Relaxed structures: P63/mmc V2AlC(0001) on Fm-3m PbS(100)

12 cells of V2AlC(0001) on 5 of PbS(100), with [11-20] along [001]; the film is strained by +3.2% and −0.7% in the plane and −0.8% along its normal. The learned potential PET-MAD placed the film on the substrate, for up to three pairs of terminations. DFT then relaxed up to 6 Å on each side of the interface, with the rest of the substrate held and the rest of the film rigid, and the same atoms of each slab alone.

The strained slab of P63/mmc V2AlC(0001) alone (24 Al, 24 C and 48 V atoms), relaxed in r2SCAN+rVV10:
96
Lattice="4.2033 4.2033 0 -12.6099 8.4066 0 0 0 24" pbc="T T F"
V -0.153 1.226 6.558
V 1.949 3.327 6.558
V -0.853 4.028 6.558
V -3.656 4.728 6.558
V -6.458 5.429 6.558
V 1.248 6.13 6.558
V -1.554 6.83 6.558
V -4.356 7.531 6.558
V -7.158 8.231 6.558
V -9.961 8.932 6.558
V -5.057 10.333 6.558
V -7.859 11.033 6.558
C 0.324 2.849 7.58
C -2.478 3.55 7.58
C -5.28 4.25 7.58
C 2.426 4.951 7.58
C -0.376 5.652 7.58
C -3.178 6.352 7.58
C -5.981 7.053 7.58
C -8.783 7.753 7.58
C -11.585 8.454 7.58
C -3.879 9.154 7.58
C -6.681 9.855 7.58
C -9.483 10.555 7.58
V 1.497 1.675 8.721
V -1.305 2.376 8.721
V -4.107 3.076 8.721
V 3.599 3.777 8.721
V 0.797 4.478 8.721
V -2.005 5.178 8.721
V -4.808 5.879 8.721
V -7.61 6.579 8.721
V -10.412 7.28 8.721
V -2.706 7.98 8.721
V -5.508 8.681 8.721
V -8.31 9.382 8.721
Al -0.122 1.191 10.874
Al 1.98 3.293 10.874
Al -0.822 3.993 10.874
Al -3.624 4.694 10.874
Al -6.427 5.394 10.874
Al 1.279 6.095 10.874
Al -1.523 6.796 10.874
Al -4.325 7.496 10.874
Al -7.127 8.197 10.874
Al -9.929 8.897 10.874
Al -5.026 10.298 10.874
Al -7.828 10.999 10.874
V 1.502 1.672 13.013
V -1.3 2.373 13.013
V -4.102 3.074 13.013
V 3.604 3.774 13.013
V 0.802 4.475 13.013
V -2.001 5.175 13.013
V -4.803 5.876 13.013
V -7.605 6.576 13.013
V -10.407 7.277 13.013
V -2.701 7.977 13.013
V -5.503 8.678 13.013
V -8.306 9.379 13.013
C 0.331 2.845 14.128
C -2.471 3.546 14.128
C -5.273 4.247 14.128
C 2.433 4.947 14.128
C -0.37 5.648 14.128
C -3.172 6.348 14.128
C -5.974 7.049 14.128
C -8.776 7.749 14.128
C -11.578 8.45 14.128
C -3.872 9.15 14.128
C -6.674 9.851 14.128
C -9.477 10.552 14.128
V -0.139 1.213 15.237
V 1.962 3.315 15.237
V -0.84 4.015 15.237
V -3.642 4.716 15.237
V -6.444 5.416 15.237
V 1.262 6.117 15.237
V -1.54 6.818 15.237
V -4.343 7.518 15.237
V -7.145 8.219 15.237
V -9.947 8.919 15.237
V -5.043 10.32 15.237
V -7.845 11.021 15.237
Al 1.492 1.69 17.43
Al -1.311 2.391 17.43
Al -4.113 3.091 17.43
Al 3.593 3.792 17.43
Al 0.791 4.492 17.43
Al -2.011 5.193 17.43
Al -4.813 5.894 17.43
Al -7.616 6.594 17.43
Al -10.418 7.295 17.43
Al -2.712 7.995 17.43
Al -5.514 8.696 17.43
Al -8.316 9.396 17.43
